Relaxed structures from a DFT study of SiMe3(OEt) adsorbed on bare TiN(100)

They can include metastable forms and reference structures, such as a clean host or a free molecule. Learned potentials proposed many of the starting structures, and made any amorphous part.

A slab (C5H14N52OSiTi52), relaxed in r2SCAN+rVV10 with the first 52 atoms held:
125
Lattice="10.77 0 0 0 10.77 0 0 0 30" pbc="T T F"
N 0 0 5
Ti 2.071 0.414 5
N 4.142 0.828 5
Ti 6.213 1.243 5
N 8.285 1.657 5
Ti 10.356 2.071 5
N 1.657 2.485 5
Ti 3.728 2.9 5
N 5.799 3.314 5
Ti 7.87 3.728 5
N 9.941 4.142 5
Ti 1.243 4.557 5
N 3.314 4.971 5
Ti 5.385 5.385 5
N 7.456 5.799 5
Ti 9.527 6.213 5
N 0.828 6.628 5
Ti 2.9 7.042 5
N 4.971 7.456 5
Ti 7.042 7.87 5
N 9.113 8.285 5
Ti 0.414 8.699 5
N 2.485 9.113 5
Ti 4.557 9.527 5
N 6.628 9.941 5
Ti 8.699 10.356 5
Ti 0 0 7.112
N 2.071 0.414 7.112
Ti 4.142 0.828 7.112
N 6.213 1.243 7.112
Ti 8.285 1.657 7.112
N 10.356 2.071 7.112
Ti 1.657 2.485 7.112
N 3.728 2.9 7.112
Ti 5.799 3.314 7.112
N 7.87 3.728 7.112
Ti 9.941 4.142 7.112
N 1.243 4.557 7.112
Ti 3.314 4.971 7.112
N 5.385 5.385 7.112
Ti 7.456 5.799 7.112
N 9.527 6.213 7.112
Ti 0.828 6.628 7.112
N 2.9 7.042 7.112
Ti 4.971 7.456 7.112
N 7.042 7.87 7.112
Ti 9.113 8.285 7.112
N 0.414 8.699 7.112
Ti 2.485 9.113 7.112
N 4.557 9.527 7.112
Ti 6.628 9.941 7.112
N 8.699 10.356 7.112
Ti 2.065 0.412 9.226
N 4.142 0.828 9.238
Ti 6.215 1.244 9.218
N 8.286 1.655 9.238
Ti 10.357 2.063 9.224
N 1.657 2.485 9.238
Ti 3.728 2.899 9.22
N 5.8 3.314 9.237
Ti 7.871 3.731 9.219
N 9.941 4.144 9.239
Ti 1.242 4.556 9.22
N 3.313 4.971 9.238
Ti 5.384 5.386 9.22
N 7.457 5.801 9.231
Ti 9.525 6.228 9.228
N 0.826 6.629 9.238
Ti 2.896 7.041 9.22
N 4.973 7.457 9.237
Ti 7.057 7.874 9.228
Ti 0.399 8.702 9.239
N 2.483 9.112 9.235
Ti 4.559 9.527 9.218
N 6.631 9.942 9.239
Ti 8.708 10.344 9.235
N 0 10.769 9.233
N 9.113 8.285 9.255
Ti 0.001 0.005 11.244
Ti 4.144 0.828 11.228
Ti 8.28 1.663 11.224
Ti 1.658 2.49 11.228
Ti 5.799 3.313 11.228
Ti 9.942 4.138 11.225
Ti 3.315 4.973 11.229
Ti 7.453 5.794 11.217
Ti 0.829 6.623 11.229
Ti 4.969 7.455 11.223
Ti 2.495 9.11 11.219
Ti 6.626 9.946 11.227
Ti 9.113 8.287 11.319
N 2.08 0.416 11.379
N 6.212 1.246 11.383
N 10.356 2.076 11.383
N 3.729 2.9 11.384
N 7.869 3.729 11.385
N 1.244 4.555 11.386
N 5.384 5.385 11.386
N 9.53 6.203 11.37
N 2.901 7.041 11.385
N 7.034 7.868 11.364
N 0.423 8.697 11.381
N 4.559 9.527 11.388
N 8.691 10.365 11.377
H 8.113 6.396 13.51
H 0.887 10.502 13.501
H 9.916 0.163 13.618
O 9.081 8.188 13.72
H 1.517 7.588 13.764
H 6.421 8.228 13.886
C 10.768 10.484 14.143
C 8.236 7.164 14.28
C 0.963 7.565 14.708
C 6.906 7.723 14.724
Si 10.313 8.772 14.716
H 0.615 6.54 14.867
H 0.22 0.366 14.992
H 8.753 6.67 15.111
H 6.256 6.912 15.061
H 1.675 7.794 15.506
H 7.027 8.433 15.542
C 9.666 8.934 16.465
H 8.865 9.675 16.527
H 9.302 8.002 16.898
H 10.484 9.288 17.099

A slab (C5H14N52OSiTi52), relaxed in r2SCAN+rVV10 with the first 52 atoms held:
125
Lattice="10.77 0 0 0 10.77 0 0 0 30" pbc="T T F"
N 0 0 5
Ti 2.071 0.414 5
N 4.142 0.828 5
Ti 6.213 1.243 5
N 8.285 1.657 5
Ti 10.356 2.071 5
N 1.657 2.485 5
Ti 3.728 2.9 5
N 5.799 3.314 5
Ti 7.87 3.728 5
N 9.941 4.142 5
Ti 1.243 4.557 5
N 3.314 4.971 5
Ti 5.385 5.385 5
N 7.456 5.799 5
Ti 9.527 6.213 5
N 0.828 6.628 5
Ti 2.9 7.042 5
N 4.971 7.456 5
Ti 7.042 7.87 5
N 9.113 8.285 5
Ti 0.414 8.699 5
N 2.485 9.113 5
Ti 4.557 9.527 5
N 6.628 9.941 5
Ti 8.699 10.356 5
Ti 0 0 7.112
N 2.071 0.414 7.112
Ti 4.142 0.828 7.112
N 6.213 1.243 7.112
Ti 8.285 1.657 7.112
N 10.356 2.071 7.112
Ti 1.657 2.485 7.112
N 3.728 2.9 7.112
Ti 5.799 3.314 7.112
N 7.87 3.728 7.112
Ti 9.941 4.142 7.112
N 1.243 4.557 7.112
Ti 3.314 4.971 7.112
N 5.385 5.385 7.112
Ti 7.456 5.799 7.112
N 9.527 6.213 7.112
Ti 0.828 6.628 7.112
N 2.9 7.042 7.112
Ti 4.971 7.456 7.112
N 7.042 7.87 7.112
Ti 9.113 8.285 7.112
N 0.414 8.699 7.112
Ti 2.485 9.113 7.112
N 4.557 9.527 7.112
Ti 6.628 9.941 7.112
N 8.699 10.356 7.112
N 10.769 0.002 9.238
Ti 2.069 0.415 9.217
N 4.145 0.831 9.238
Ti 6.227 1.248 9.233
Ti 10.34 2.075 9.233
N 1.655 2.485 9.24
Ti 3.734 2.901 9.222
N 5.802 3.313 9.238
Ti 7.874 3.711 9.242
N 9.94 4.139 9.236
Ti 1.238 4.555 9.225
N 3.313 4.97 9.239
Ti 5.386 5.382 9.222
N 7.457 5.796 9.233
Ti 9.529 6.204 9.221
N 0.828 6.627 9.237
Ti 2.9 7.042 9.22
N 4.971 7.456 9.237
Ti 7.041 7.874 9.218
N 9.113 8.286 9.236
Ti 0.414 8.697 9.218
N 2.485 9.114 9.237
Ti 4.556 9.529 9.221
N 6.628 9.944 9.232
Ti 8.695 10.372 9.228
N 8.285 1.657 9.256
Ti 0.01 0.001 11.224
Ti 4.137 0.828 11.224
Ti 1.661 2.485 11.227
Ti 5.795 3.316 11.238
Ti 9.944 4.145 11.242
Ti 3.311 4.97 11.229
Ti 7.453 5.808 11.215
Ti 0.829 6.631 11.227
Ti 4.97 7.457 11.227
Ti 9.114 8.281 11.219
Ti 2.486 9.114 11.228
Ti 6.623 9.935 11.222
Ti 8.285 1.651 11.325
N 2.072 0.413 11.384
N 6.201 1.239 11.37
N 10.369 2.069 11.376
N 3.726 2.901 11.388
N 7.867 3.733 11.386
N 1.246 4.559 11.386
N 5.383 5.391 11.379
N 9.526 6.219 11.376
N 2.899 7.043 11.384
N 7.042 7.87 11.386
N 0.415 8.698 11.386
N 4.554 9.526 11.384
N 8.7 10.345 11.36
H 9.13 4.989 13.585
H 6.336 10.531 13.628
O 8.306 1.574 13.706
H 6.265 4.433 13.67
H 8.874 10.392 13.667
H 10.259 3.618 13.764
H 5.712 2.767 13.924
C 9.432 4.165 14.238
C 8.317 0.276 14.337
C 6.319 3.577 14.348
Si 8.062 2.958 14.635
C 6.92 10.508 14.554
H 6.963 9.477 14.913
H 9.842 4.612 15.148
H 6.362 0.334 15.281
H 8.858 0.342 15.284
H 5.835 3.875 15.282
C 8.236 2.523 16.448
H 9.241 2.173 16.697
H 7.519 1.779 16.798
H 8.062 3.437 17.023

A slab (C5H14N52OSiTi52), relaxed in r2SCAN+rVV10 with the first 52 atoms held:
125
Lattice="10.77 0 0 0 10.77 0 0 0 30" pbc="T T F"
N 0 0 5
Ti 2.071 0.414 5
N 4.142 0.828 5
Ti 6.213 1.243 5
N 8.285 1.657 5
Ti 10.356 2.071 5
N 1.657 2.485 5
Ti 3.728 2.9 5
N 5.799 3.314 5
Ti 7.87 3.728 5
N 9.941 4.142 5
Ti 1.243 4.557 5
N 3.314 4.971 5
Ti 5.385 5.385 5
N 7.456 5.799 5
Ti 9.527 6.213 5
N 0.828 6.628 5
Ti 2.9 7.042 5
N 4.971 7.456 5
Ti 7.042 7.87 5
N 9.113 8.285 5
Ti 0.414 8.699 5
N 2.485 9.113 5
Ti 4.557 9.527 5
N 6.628 9.941 5
Ti 8.699 10.356 5
Ti 0 0 7.112
N 2.071 0.414 7.112
Ti 4.142 0.828 7.112
N 6.213 1.243 7.112
Ti 8.285 1.657 7.112
N 10.356 2.071 7.112
Ti 1.657 2.485 7.112
N 3.728 2.9 7.112
Ti 5.799 3.314 7.112
N 7.87 3.728 7.112
Ti 9.941 4.142 7.112
N 1.243 4.557 7.112
Ti 3.314 4.971 7.112
N 5.385 5.385 7.112
Ti 7.456 5.799 7.112
N 9.527 6.213 7.112
Ti 0.828 6.628 7.112
N 2.9 7.042 7.112
Ti 4.971 7.456 7.112
N 7.042 7.87 7.112
Ti 9.113 8.285 7.112
N 0.414 8.699 7.112
Ti 2.485 9.113 7.112
N 4.557 9.527 7.112
Ti 6.628 9.941 7.112
N 8.699 10.356 7.112
Ti 2.071 0.414 9.22
N 4.142 0.828 9.237
Ti 6.213 1.246 9.218
N 8.284 1.658 9.236
Ti 10.355 2.07 9.218
N 1.657 2.486 9.237
Ti 3.728 2.902 9.221
N 5.799 3.316 9.232
Ti 7.867 3.744 9.228
N 9.94 4.144 9.238
Ti 1.241 4.557 9.217
N 3.316 4.973 9.238
Ti 5.398 5.39 9.233
Ti 9.512 6.217 9.233
N 0.826 6.628 9.239
Ti 2.905 7.044 9.221
N 4.973 7.455 9.239
Ti 7.047 7.853 9.242
N 9.112 8.282 9.236
Ti 0.41 8.697 9.226
N 2.485 9.112 9.239
Ti 4.558 9.524 9.221
N 6.629 9.938 9.233
Ti 8.7 10.346 9.222
N 0 10.769 9.237
N 7.456 5.799 9.256
Ti 0.001 0.003 11.227
Ti 4.141 0.829 11.227
Ti 8.286 1.654 11.219
Ti 1.657 2.486 11.228
Ti 5.793 3.308 11.222
Ti 9.951 4.143 11.224
Ti 3.308 4.971 11.224
Ti 0.834 6.627 11.226
Ti 4.967 7.458 11.237
Ti 9.116 8.287 11.243
Ti 2.483 9.113 11.229
Ti 6.624 9.95 11.215
Ti 7.456 5.793 11.325
N 2.071 0.415 11.384
N 6.213 1.243 11.386
N 10.356 2.071 11.386
N 3.725 2.899 11.385
N 7.872 3.718 11.361
N 1.244 4.556 11.384
N 5.373 5.382 11.371
N 9.541 6.211 11.375
N 2.898 7.043 11.388
N 7.038 7.875 11.387
N 0.418 8.702 11.385
N 4.555 9.533 11.38
N 8.697 10.362 11.376
H 8.363 9.109 13.561
H 7.97 3.739 13.666
H 5.443 3.967 13.65
O 7.479 5.713 13.709
H 9.474 7.719 13.72
H 5.504 8.622 13.716
H 4.911 6.975 13.985
C 8.667 8.281 14.208
C 7.445 4.414 14.341
C 5.552 7.766 14.395
C 6.03 3.932 14.574
Si 7.284 7.103 14.642
H 6.038 2.904 14.943
H 9.105 8.727 15.106
H 7.998 4.46 15.282
H 5.503 4.555 15.3
H 5.102 8.077 15.342
C 7.495 6.663 16.448
H 8.495 6.282 16.669
H 6.766 5.941 16.819
H 7.366 7.581 17.029

A slab (C5H14N52OSiTi52), relaxed in r2SCAN+rVV10 with the first 52 atoms held:
125
Lattice="10.77 0 0 0 10.77 0 0 0 30" pbc="T T F"
N 0 0 5
Ti 2.071 0.414 5
N 4.142 0.828 5
Ti 6.213 1.243 5
N 8.285 1.657 5
Ti 10.356 2.071 5
N 1.657 2.485 5
Ti 3.728 2.9 5
N 5.799 3.314 5
Ti 7.87 3.728 5
N 9.941 4.142 5
Ti 1.243 4.557 5
N 3.314 4.971 5
Ti 5.385 5.385 5
N 7.456 5.799 5
Ti 9.527 6.213 5
N 0.828 6.628 5
Ti 2.9 7.042 5
N 4.971 7.456 5
Ti 7.042 7.87 5
N 9.113 8.285 5
Ti 0.414 8.699 5
N 2.485 9.113 5
Ti 4.557 9.527 5
N 6.628 9.941 5
Ti 8.699 10.356 5
Ti 0 0 7.112
N 2.071 0.414 7.112
Ti 4.142 0.828 7.112
N 6.213 1.243 7.112
Ti 8.285 1.657 7.112
N 10.356 2.071 7.112
Ti 1.657 2.485 7.112
N 3.728 2.9 7.112
Ti 5.799 3.314 7.112
N 7.87 3.728 7.112
Ti 9.941 4.142 7.112
N 1.243 4.557 7.112
Ti 3.314 4.971 7.112
N 5.385 5.385 7.112
Ti 7.456 5.799 7.112
N 9.527 6.213 7.112
Ti 0.828 6.628 7.112
N 2.9 7.042 7.112
Ti 4.971 7.456 7.112
N 7.042 7.87 7.112
Ti 9.113 8.285 7.112
N 0.414 8.699 7.112
Ti 2.485 9.113 7.112
N 4.557 9.527 7.112
Ti 6.628 9.941 7.112
N 8.699 10.356 7.112
Ti 2.073 0.414 9.22
N 4.143 0.828 9.237
Ti 6.214 1.243 9.219
N 8.285 1.655 9.238
Ti 10.356 2.069 9.218
N 1.657 2.486 9.237
Ti 3.728 2.9 9.22
N 5.8 3.314 9.238
Ti 7.869 3.738 9.225
N 9.94 4.145 9.235
Ti 1.241 4.557 9.22
N 3.315 4.971 9.239
Ti 5.391 5.387 9.225
N 7.456 5.801 9.234
Ti 9.519 6.228 9.24
N 0.826 6.628 9.238
Ti 2.898 7.041 9.218
N 4.974 7.457 9.238
Ti 7.057 7.866 9.236
Ti 0.401 8.695 9.229
N 2.484 9.112 9.236
Ti 4.56 9.527 9.217
N 6.63 9.939 9.241
Ti 8.701 10.339 9.228
N 0 10.768 9.233
N 9.113 8.284 9.258
Ti 0.006 0.006 11.218
Ti 4.143 0.827 11.228
Ti 8.282 1.66 11.222
Ti 1.658 2.486 11.228
Ti 5.797 3.31 11.227
Ti 9.946 4.135 11.219
Ti 3.315 4.972 11.229
Ti 7.45 5.797 11.246
Ti 0.835 6.627 11.227
Ti 4.963 7.458 11.224
Ti 2.49 9.113 11.221
Ti 6.624 9.941 11.229
Ti 9.12 8.28 11.325
N 2.073 0.414 11.385
N 6.213 1.243 11.384
N 10.357 2.07 11.387
N 3.728 2.899 11.384
N 7.872 3.721 11.379
N 1.244 4.553 11.383
N 5.379 5.383 11.38
N 9.534 6.206 11.383
N 2.9 7.042 11.387
N 7.031 7.873 11.376
N 0.427 8.703 11.367
N 4.556 9.528 11.383
N 8.695 10.364 11.367
H 7.965 5.077 13.497
H 6.935 6.547 13.618
H 9.407 10.32 13.576
H 0.146 5.536 13.74
O 9.222 8.303 13.732
H 0.939 9.304 13.878
C 7.661 5.913 14.14
C 9.623 9.559 14.328
C 10.695 5.97 14.721
Si 9.104 6.941 14.719
C 0.313 9.585 14.727
H 7.131 5.465 14.986
H 0.781 6.58 15.018
H 0.589 10.596 15.04
H 8.978 9.761 15.188
H 10.623 5.137 15.428
H 0.526 8.907 15.555
C 8.727 7.5 16.464
H 7.79 8.061 16.515
H 9.512 8.108 16.916
H 8.605 6.61 17.088

A slab (C5H14N52OSiTi52), relaxed in r2SCAN+rVV10 with the first 52 atoms held:
125
Lattice="10.77 0 0 0 10.77 0 0 0 30" pbc="T T F"
N 0 0 5
Ti 2.071 0.414 5
N 4.142 0.828 5
Ti 6.213 1.243 5
N 8.285 1.657 5
Ti 10.356 2.071 5
N 1.657 2.485 5
Ti 3.728 2.9 5
N 5.799 3.314 5
Ti 7.87 3.728 5
N 9.941 4.142 5
Ti 1.243 4.557 5
N 3.314 4.971 5
Ti 5.385 5.385 5
N 7.456 5.799 5
Ti 9.527 6.213 5
N 0.828 6.628 5
Ti 2.9 7.042 5
N 4.971 7.456 5
Ti 7.042 7.87 5
N 9.113 8.285 5
Ti 0.414 8.699 5
N 2.485 9.113 5
Ti 4.557 9.527 5
N 6.628 9.941 5
Ti 8.699 10.356 5
Ti 0 0 7.112
N 2.071 0.414 7.112
Ti 4.142 0.828 7.112
N 6.213 1.243 7.112
Ti 8.285 1.657 7.112
N 10.356 2.071 7.112
Ti 1.657 2.485 7.112
N 3.728 2.9 7.112
Ti 5.799 3.314 7.112
N 7.87 3.728 7.112
Ti 9.941 4.142 7.112
N 1.243 4.557 7.112
Ti 3.314 4.971 7.112
N 5.385 5.385 7.112
Ti 7.456 5.799 7.112
N 9.527 6.213 7.112
Ti 0.828 6.628 7.112
N 2.9 7.042 7.112
Ti 4.971 7.456 7.112
N 7.042 7.87 7.112
Ti 9.113 8.285 7.112
N 0.414 8.699 7.112
Ti 2.485 9.113 7.112
N 4.557 9.527 7.112
Ti 6.628 9.941 7.112
N 8.699 10.356 7.112
Ti 2.062 0.406 9.235
N 4.142 0.828 9.236
Ti 6.221 1.243 9.224
N 8.286 1.656 9.231
Ti 10.353 2.062 9.229
N 1.656 2.484 9.239
Ti 3.729 2.897 9.219
N 5.8 3.313 9.239
Ti 7.872 3.723 9.226
N 9.943 4.141 9.236
Ti 1.244 4.556 9.218
N 3.314 4.971 9.239
Ti 5.385 5.384 9.22
N 7.457 5.798 9.238
Ti 9.527 6.215 9.216
N 0.827 6.63 9.237
Ti 2.897 7.049 9.225
N 4.97 7.456 9.238
Ti 7.041 7.871 9.217
N 9.114 8.287 9.242
Ti 0.419 8.71 9.235
N 2.483 9.114 9.232
Ti 4.545 9.526 9.226
N 6.628 9.941 9.237
Ti 8.709 10.362 9.229
N 0 0 9.256
Ti 4.148 0.833 11.221
Ti 8.285 1.654 11.238
Ti 1.657 2.49 11.227
Ti 5.8 3.315 11.229
Ti 9.944 4.147 11.222
Ti 3.313 4.971 11.228
Ti 7.458 5.8 11.228
Ti 0.827 6.621 11.224
Ti 4.973 7.452 11.227
Ti 9.112 8.283 11.23
Ti 2.485 9.111 11.248
Ti 6.624 9.936 11.221
Ti 10.766 0.011 11.29
N 2.074 0.421 11.382
N 6.212 1.241 11.385
N 10.36 2.082 11.364
N 3.731 2.901 11.383
N 7.871 3.732 11.384
N 1.243 4.558 11.385
N 5.386 5.384 11.384
N 9.527 6.213 11.383
N 2.901 7.036 11.379
N 7.041 7.868 11.384
N 0.407 8.692 11.377
N 4.562 9.528 11.38
N 8.694 10.347 11.367
H 8.877 2.191 13.488
H 1.601 8.737 13.492
H 3.206 9.567 13.5
H 8.172 0.538 13.607
H 2.836 1.779 13.776
O 0.033 0.247 14.108
C 2.334 9.281 14.102
C 8.612 1.369 14.162
C 2.541 1.534 14.801
C 9.824 0.908 14.933
H 7.862 1.753 14.858
H 2.697 8.577 14.856
Si 1.504 10.756 14.882
H 2.009 2.398 15.209
H 3.458 1.412 15.384
H 10.288 1.771 15.429
H 9.508 0.212 15.717
C 1.187 10.345 16.68
H 0.526 9.48 16.785
H 0.756 0.402 17.247
H 2.138 10.085 17.153

A slab (C5H14N52OSiTi52), relaxed in rev-vdW-DF2 with the first 52 atoms held:
125
Lattice="10.7851 0 0 0 10.7851 0 0 0 30.042" pbc="T T F"
N 0 0 5.007
Ti 2.074 0.415 5.007
N 4.148 0.829 5.007
Ti 6.222 1.245 5.007
N 8.297 1.659 5.007
Ti 10.37 2.074 5.007
N 1.659 2.489 5.007
Ti 3.733 2.904 5.007
N 5.807 3.319 5.007
Ti 7.881 3.733 5.007
N 9.955 4.148 5.007
Ti 1.245 4.563 5.007
N 3.319 4.978 5.007
Ti 5.393 5.393 5.007
N 7.466 5.807 5.007
Ti 9.54 6.222 5.007
N 0.829 6.637 5.007
Ti 2.904 7.052 5.007
N 4.978 7.466 5.007
Ti 7.052 7.881 5.007
N 9.126 8.297 5.007
Ti 0.415 8.711 5.007
N 2.489 9.126 5.007
Ti 4.563 9.54 5.007
N 6.637 9.955 5.007
Ti 8.711 10.37 5.007
Ti 0 0 7.122
N 2.074 0.415 7.122
Ti 4.148 0.829 7.122
N 6.222 1.245 7.122
Ti 8.297 1.659 7.122
N 10.37 2.074 7.122
Ti 1.659 2.489 7.122
N 3.733 2.904 7.122
Ti 5.807 3.319 7.122
N 7.881 3.733 7.122
Ti 9.955 4.148 7.122
N 1.245 4.563 7.122
Ti 3.319 4.978 7.122
N 5.393 5.393 7.122
Ti 7.466 5.807 7.122
N 9.54 6.222 7.122
Ti 0.829 6.637 7.122
N 2.904 7.052 7.122
Ti 4.978 7.466 7.122
N 7.052 7.881 7.122
Ti 9.126 8.297 7.122
N 0.415 8.711 7.122
Ti 2.489 9.126 7.122
N 4.563 9.54 7.122
Ti 6.637 9.955 7.122
N 8.711 10.37 7.122
Ti 2.068 0.413 9.235
Ti 6.223 1.245 9.227
Ti 10.371 2.067 9.232
Ti 3.734 2.903 9.229
Ti 7.881 3.736 9.227
Ti 1.244 4.562 9.229
Ti 5.392 5.393 9.229
N 7.467 5.809 9.244
Ti 9.538 6.237 9.237
Ti 2.9 7.051 9.229
N 4.98 7.467 9.249
Ti 7.066 7.885 9.238
Ti 0.4 8.714 9.247
N 2.486 9.125 9.248
Ti 4.565 9.541 9.227
Ti 8.719 10.358 9.244
N -0.001 10.784 9.245
N 4.147 0.829 9.252
N 8.297 1.657 9.251
N 1.659 2.489 9.251
N 5.808 3.318 9.251
N 9.955 4.15 9.252
N 3.318 4.978 9.251
N 0.827 6.638 9.251
N 9.126 8.297 9.269
N 6.64 9.956 9.253
Ti 4.15 0.829 11.243
Ti 8.291 1.665 11.239
Ti 1.66 2.493 11.242
Ti 5.806 3.318 11.243
Ti 9.956 4.144 11.24
Ti 3.32 4.979 11.244
Ti 7.463 5.801 11.232
Ti 0.831 6.632 11.242
Ti 4.976 7.466 11.237
Ti 2.497 9.123 11.234
Ti 6.635 9.96 11.242
Ti 0 0.006 11.254
Ti 9.126 8.299 11.331
N 2.081 0.416 11.395
N 6.22 1.247 11.398
N 10.37 2.078 11.396
N 3.734 2.904 11.398
N 7.88 3.734 11.399
N 1.245 4.562 11.399
N 5.392 5.393 11.4
N 9.544 6.213 11.385
N 2.905 7.051 11.4
N 7.044 7.878 11.381
N 0.423 8.71 11.396
N 4.564 9.54 11.401
N 8.704 10.38 11.392
H 0.85 10.541 13.532
H 8.172 6.37 13.551
H 9.886 0.204 13.673
O 9.094 8.197 13.777
H 1.493 7.613 13.857
H 6.415 8.166 13.915
C 10.749 10.537 14.191
C 8.265 7.146 14.331
C 0.974 7.647 14.829
C 6.909 7.667 14.761
Si 10.303 8.825 14.797
H 0.208 0.415 15.037
H 0.661 6.621 15.083
H 6.274 6.828 15.086
H 8.789 6.659 15.173
H 1.712 7.963 15.585
H 6.995 8.38 15.592
C 9.616 9.004 16.538
H 8.786 9.727 16.569
H 9.268 8.061 16.982
H 10.416 9.395 17.186

A slab (C5H14N52OSiTi52), relaxed in vdW-DF2 with the first 52 atoms held:
125
Lattice="11.0371 0 0 0 11.0371 0 0 0 30.744" pbc="T T F"
N 0 0 5.124
Ti 2.122 0.424 5.124
N 4.245 0.849 5.124
Ti 6.367 1.274 5.124
N 8.491 1.698 5.124
Ti 10.613 2.122 5.124
N 1.698 2.547 5.124
Ti 3.821 2.972 5.124
N 5.943 3.396 5.124
Ti 8.065 3.821 5.124
N 10.188 4.245 5.124
Ti 1.274 4.67 5.124
N 3.396 5.094 5.124
Ti 5.519 5.519 5.124
N 7.641 5.943 5.124
Ti 9.763 6.367 5.124
N 0.849 6.792 5.124
Ti 2.972 7.217 5.124
N 5.094 7.641 5.124
Ti 7.217 8.065 5.124
N 9.339 8.491 5.124
Ti 0.424 8.915 5.124
N 2.547 9.339 5.124
Ti 4.67 9.763 5.124
N 6.792 10.188 5.124
Ti 8.915 10.613 5.124
Ti 0 0 7.288
N 2.122 0.424 7.288
Ti 4.245 0.849 7.288
N 6.367 1.274 7.288
Ti 8.491 1.698 7.288
N 10.613 2.122 7.288
Ti 1.698 2.547 7.288
N 3.821 2.972 7.288
Ti 5.943 3.396 7.288
N 8.065 3.821 7.288
Ti 10.188 4.245 7.288
N 1.274 4.67 7.288
Ti 3.396 5.094 7.288
N 5.519 5.519 7.288
Ti 7.641 5.943 7.288
N 9.763 6.367 7.288
Ti 0.849 6.792 7.288
N 2.972 7.217 7.288
Ti 5.094 7.641 7.288
N 7.217 8.065 7.288
Ti 9.339 8.491 7.288
N 0.424 8.915 7.288
Ti 2.547 9.339 7.288
N 4.67 9.763 7.288
Ti 6.792 10.188 7.288
N 8.915 10.613 7.288
Ti 6.369 1.274 9.445
Ti 10.613 2.115 9.449
Ti 3.821 2.971 9.447
Ti 8.066 3.823 9.445
Ti 1.273 4.669 9.447
Ti 5.517 5.519 9.447
Ti 2.967 7.216 9.446
Ti 4.673 9.764 9.444
N 0 -0.001 9.47
Ti 2.119 0.423 9.452
N 4.245 0.848 9.479
N 8.491 1.696 9.479
N 1.698 2.547 9.478
N 5.944 3.396 9.478
N 10.188 4.247 9.48
N 3.395 5.095 9.479
N 7.641 5.944 9.471
Ti 9.761 6.385 9.459
N 0.847 6.793 9.479
N 5.096 7.642 9.477
Ti 7.235 8.069 9.461
N 9.339 8.491 9.495
Ti 0.406 8.916 9.468
N 2.545 9.338 9.476
N 6.795 10.189 9.48
Ti 8.922 10.597 9.465
Ti 0.001 0.009 11.514
Ti 4.245 0.848 11.515
Ti 8.486 1.702 11.51
Ti 1.7 2.553 11.513
Ti 5.942 3.393 11.514
Ti 10.189 4.24 11.511
Ti 3.399 5.096 11.514
Ti 7.636 5.934 11.501
Ti 0.852 6.785 11.512
Ti 5.092 7.641 11.507
Ti 2.554 9.336 11.504
Ti 6.789 10.194 11.513
N 9.766 6.357 11.646
N 7.208 8.063 11.641
Ti 9.341 8.495 11.603
N 2.127 0.426 11.651
N 6.366 1.276 11.653
N 10.613 2.126 11.651
N 3.821 2.972 11.652
N 8.064 3.82 11.654
N 1.275 4.668 11.654
N 5.518 5.519 11.655
N 2.972 7.216 11.655
N 0.434 8.914 11.654
N 4.67 9.763 11.656
N 8.91 10.623 11.652
H 8.322 6.595 13.934
H 0.708 10.745 13.942
O 9.301 8.392 14.222
H 10.078 0.241 14.303
H 1.434 7.812 14.313
H 6.596 8.406 14.327
C 8.422 7.327 14.737
C 10.953 10.752 14.697
C 7.061 7.875 15.159
C 0.946 7.854 15.291
Si 10.497 9.018 15.274
H 6.406 7.047 15.448
H 0.3 0.301 15.538
H 0.656 6.835 15.565
H 8.915 6.812 15.568
H 1.694 8.19 16.017
H 7.149 8.557 16.006
C 9.8 9.159 17.03
H 8.963 9.86 17.076
H 9.466 8.205 17.446
H 10.585 9.543 17.689
